Relaxed structures: P212121 KAs(001) on R-3m NaLuS2(0001)

3 cells of KAs(001) on 10 of NaLuS2(0001), with [010] along [1-100]; the film is strained by +0.9% and +0.6% in the plane and −0.4% along its normal. The learned potential PET-MAD placed the film on the substrate, for up to three pairs of terminations. DFT then relaxed up to 6 Å on each side of the interface, with the rest of the substrate held and the rest of the film rigid, and the same atoms of each slab alone.

The interface (48 As, 48 K, 30 Lu, 30 Na and 60 S atoms), relaxed in r2SCAN+rVV10:
216
Lattice="-5.7972 -3.347 0 9.6621 -16.7352 0 0 0 56" pbc="T T F"
Na 5.771 -16.749 6.933
Na 3.839 -13.402 6.933
Na 1.907 -10.055 6.933
Na -0.026 -6.708 6.933
Na -1.958 -3.361 6.933
S 3.857 -17.853 8.344
S 1.925 -14.506 8.344
S 5.8 -14.501 8.302
S -0.008 -11.159 8.344
S 3.867 -11.154 8.302
S -1.94 -7.812 8.344
S 1.935 -7.807 8.302
S -3.872 -4.465 8.344
S 0.002 -4.46 8.302
S -1.93 -1.113 8.302
Lu 5.773 -18.977 9.83
Lu 3.841 -15.63 9.83
Lu 7.743 -15.613 9.801
Lu 1.908 -12.283 9.83
Lu 5.81 -12.266 9.801
Lu -0.024 -8.936 9.83
Lu 3.878 -8.919 9.801
Lu -1.957 -5.589 9.83
Lu 1.946 -5.572 9.801
Lu 0.013 -2.224 9.801
S 5.809 -16.726 11.298
S 3.877 -13.379 11.298
S 7.716 -13.395 11.304
S 1.944 -10.032 11.298
S 5.783 -10.048 11.304
S 0.012 -6.685 11.298
S 3.851 -6.701 11.304
S 1.918 -3.354 11.304
S -1.921 -3.338 11.298
S -0.014 -0.007 11.304
Na 3.865 -17.851 13.079
Na 1.932 -14.504 13.079
Na 5.797 -14.504 13.079
Na 0 -11.157 13.079
Na 3.865 -11.157 13.079
Na -1.932 -7.81 13.079
Na 1.932 -7.81 13.079
Na -3.865 -4.463 13.079
Na 0 -4.463 13.079
Na -1.932 -1.116 13.079
S 3.865 -15.62 14.87
S 7.73 -15.62 14.87
S 1.932 -12.273 14.87
S 5.797 -12.273 14.87
S 0 -8.925 14.87
S 3.865 -8.925 14.87
S -1.932 -5.578 14.87
S 1.932 -5.578 14.87
S -3.865 -2.231 14.87
S 0 -2.231 14.87
Lu 5.797 -16.735 16.349
Lu 3.865 -13.388 16.349
Lu 7.73 -13.388 16.349
Lu 1.932 -10.041 16.349
Lu 5.797 -10.041 16.349
Lu 0 -6.694 16.349
Lu 3.865 -6.694 16.349
Lu -1.932 -3.347 16.349
Lu 1.932 -3.347 16.349
Lu 0 0 16.349
S 3.865 -17.851 17.827
S 1.932 -14.504 17.827
S 5.797 -14.504 17.827
S 0 -11.157 17.827
S 3.865 -11.157 17.827
S -1.932 -7.81 17.827
S 1.932 -7.81 17.827
S -3.865 -4.463 17.827
S 0 -4.463 17.827
S -1.932 -1.116 17.827
Na 3.865 -15.62 19.618
Na 7.73 -15.62 19.618
Na 1.932 -12.273 19.618
Na 5.797 -12.273 19.618
Na 0 -8.925 19.618
Na 3.865 -8.925 19.618
Na -1.932 -5.578 19.618
Na 1.932 -5.578 19.618
Na -3.865 -2.231 19.618
Na 0 -2.231 19.618
S 3.868 -20.067 21.423
S 1.939 -16.738 21.404
S 5.795 -16.735 21.417
S 0.014 -13.369 21.42
S 3.879 -13.372 21.415
S 1.939 -10.044 21.441
S -3.867 -6.686 21.394
S -0.001 -6.707 21.4
S 3.869 -6.711 21.421
S -1.943 -3.334 21.418
Lu 3.843 -17.836 22.915
Lu 7.738 -17.818 22.892
Lu 1.964 -14.522 22.871
Lu 5.817 -14.515 22.901
Lu -0.006 -11.157 22.903
Lu 3.903 -11.144 22.887
Lu -1.957 -7.808 22.874
Lu 1.931 -7.799 22.892
Lu -3.868 -4.467 22.884
Lu -0.005 -4.462 22.864
S 5.841 -12.258 24.327
S -0.017 -8.91 24.345
S -1.925 -5.61 24.342
S 1.889 -5.569 24.334
S 5.789 -18.933 24.359
S 3.875 -15.612 24.351
S 7.713 -15.619 24.419
S 1.958 -12.274 24.372
S 3.887 -8.926 24.441
S 0.023 -2.231 24.352
Na -1.917 -3.368 25.756
Na 4.004 -13.314 25.899
Na 1.889 -10.084 25.947
Na -0.033 -6.684 26.14
Na 5.673 -16.743 26.251
K 3.705 -6.495 26.489
K -5.709 -3.36 26.527
K 0.625 -13.787 26.733
As 3.737 -14.721 28.249
As 0.58 -8.935 28.228
As -2.738 -3.431 28.343
K 0.742 -3.369 28.341
K 7.112 -14.353 28.37
As 7.609 -17.838 28.877
K 3.74 -9.059 28.855
As 4.355 -12.393 28.965
As 1.305 -6.7 28.99
As 0.693 -10.878 29.782
As 4.013 -16.475 29.904
As -2.387 -5.213 29.97
K -1.866 -8.492 30.398
K 1.34 -14.309 30.49
K -5.111 -2.985 30.487
As 6.321 -16.758 30.712
As 2.902 -11.4 30.758
As -0.083 -5.608 30.759
K -1.589 -2.679 31.791
K 4.766 -13.976 31.856
K 1.446 -8.408 31.886
K 2.83 -17.588 32.739
K -0.391 -12.01 32.739
K -3.611 -6.431 32.739
As 1.049 -14.916 33.888
As -2.172 -9.338 33.888
As -5.392 -3.759 33.888
K 6.734 -17.065 34.258
K 3.513 -11.487 34.258
K 0.292 -5.908 34.258
As 6.14 -13.734 34.849
As 2.919 -8.156 34.849
As -0.302 -2.577 34.849
As 4.114 -18.645 35.568
As 0.894 -13.067 35.568
As -2.327 -7.488 35.568
K 3.478 -15.232 36.151
K 0.257 -9.654 36.151
K -2.964 -4.075 36.151
As 7.67 -14.799 36.52
As 4.449 -9.22 36.52
As 1.228 -3.642 36.52
K 5.893 -12.106 37.681
K 2.673 -6.528 37.681
K -0.548 -0.949 37.681
K 5.118 -17.464 38.486
K 1.897 -11.885 38.486
K -1.324 -6.307 38.486
As 3.67 -14.564 39.646
As 0.449 -8.986 39.646
As -2.771 -3.407 39.646
K 7.007 -14.642 40.015
K 3.786 -9.063 40.015
K 0.565 -3.485 40.015
As 4.382 -12.394 40.593
As 1.162 -6.816 40.593
As -2.059 -1.238 40.593
As 3.844 -16.414 41.323
As 0.624 -10.835 41.323
As -2.597 -5.257 41.323
K 1.242 -14.245 41.911
K -1.979 -8.667 41.911
K -5.199 -3.088 41.911
As 6.083 -16.905 42.271
As 2.862 -11.327 42.271
As -0.359 -5.749 42.271
K 4.624 -14.029 43.435
K 1.403 -8.45 43.435
K -1.818 -2.872 43.435
K 2.861 -17.593 44.253
K -0.359 -12.015 44.253
K -3.58 -6.437 44.253
As 1.083 -14.873 45.399
As -2.138 -9.294 45.399
As -5.358 -3.716 45.399
K 6.769 -17.071 45.787
K 3.549 -11.492 45.787
K 0.328 -5.914 45.787
As 6.176 -13.727 46.307
As 2.955 -8.149 46.307
As -0.266 -2.571 46.307
As 4.165 -18.648 47.129
As 0.944 -13.07 47.129
As -2.276 -7.492 47.129
K 3.585 -15.387 47.556
K 0.364 -9.809 47.556
K -2.856 -4.231 47.556
As 7.666 -14.767 47.998
As 4.446 -9.189 47.998
As 1.225 -3.61 47.998
K 5.778 -12.068 49.085
K 2.557 -6.49 49.085
K -0.664 -0.911 49.085

The strained slab of P212121 KAs(001) alone (48 As and 48 K atoms), relaxed in r2SCAN+rVV10:
96
Lattice="-5.7972 -3.347 0 9.6621 -16.7352 0 0 0 35.84" pbc="T T F"
K 5.089 -17.587 6.951
K 1.867 -12.012 6.953
K -1.363 -6.441 6.953
As 3.724 -14.568 7.99
As 0.5 -8.992 7.989
As -2.722 -3.413 7.99
K 6.946 -14.44 8.439
K 3.723 -8.857 8.433
K 0.501 -3.285 8.432
As 1.187 -6.73 8.849
As 7.63 -17.889 8.853
As 4.411 -12.308 8.854
As 3.871 -16.373 9.691
As 0.65 -10.795 9.692
As -2.574 -5.218 9.691
K 1.28 -14.195 10.235
K -1.944 -8.618 10.237
K -5.165 -3.037 10.235
As 6.148 -16.86 10.587
As 2.928 -11.279 10.586
As -0.296 -5.704 10.584
K 4.668 -13.962 11.741
K 1.457 -8.381 11.736
K -1.766 -2.806 11.738
K 2.843 -17.579 12.572
K -0.378 -12.001 12.572
K -3.599 -6.423 12.572
As 1.062 -14.907 13.722
As -2.159 -9.329 13.722
As -5.38 -3.75 13.722
K 6.746 -17.056 14.092
K 3.526 -11.478 14.092
K 0.305 -5.899 14.092
As 6.152 -13.725 14.682
As 2.932 -8.147 14.682
As -0.289 -2.568 14.682
As 4.127 -18.636 15.402
As 0.906 -13.058 15.402
As -2.315 -7.479 15.402
K 3.49 -15.223 15.985
K 0.269 -9.645 15.985
K -2.951 -4.066 15.985
As 7.682 -14.79 16.353
As 4.461 -9.212 16.353
As 1.241 -3.633 16.353
K 5.906 -12.097 17.514
K 2.685 -6.519 17.514
K -0.536 -0.941 17.514
K 5.13 -17.455 18.319
K 1.91 -11.876 18.319
K -1.311 -6.298 18.319
As 3.683 -14.555 19.48
As 0.462 -8.977 19.48
As -2.759 -3.398 19.48
K 7.019 -14.633 19.848
K 3.799 -9.054 19.848
K 0.578 -3.476 19.848
As 4.395 -12.386 20.426
As 1.174 -6.807 20.426
As -2.047 -1.229 20.426
As 3.857 -16.405 21.157
As 0.636 -10.827 21.157
As -2.585 -5.248 21.157
K 1.254 -14.236 21.744
K -1.966 -8.658 21.744
K -5.187 -3.08 21.744
As 6.095 -16.897 22.104
As 2.875 -11.318 22.104
As -0.346 -5.74 22.104
K 4.636 -14.02 23.268
K 1.415 -8.442 23.268
K -1.805 -2.863 23.268
K 2.874 -17.585 24.086
K -0.347 -12.006 24.086
K -3.567 -6.428 24.086
As 1.096 -14.864 25.233
As -2.125 -9.286 25.233
As -5.346 -3.707 25.233
K 6.782 -17.062 25.62
K 3.561 -11.484 25.62
K 0.34 -5.905 25.62
As 6.188 -13.719 26.14
As 2.968 -8.14 26.14
As -0.253 -2.562 26.14
As 4.177 -18.64 26.962
As 0.957 -13.061 26.962
As -2.264 -7.483 26.962
K 3.598 -15.378 27.389
K 0.377 -9.8 27.389
K -2.844 -4.222 27.389
As 7.679 -14.758 27.831
As 4.458 -9.18 27.831
As 1.237 -3.602 27.831
K 5.79 -12.059 28.918
K 2.57 -6.481 28.918
K -0.651 -0.903 28.918
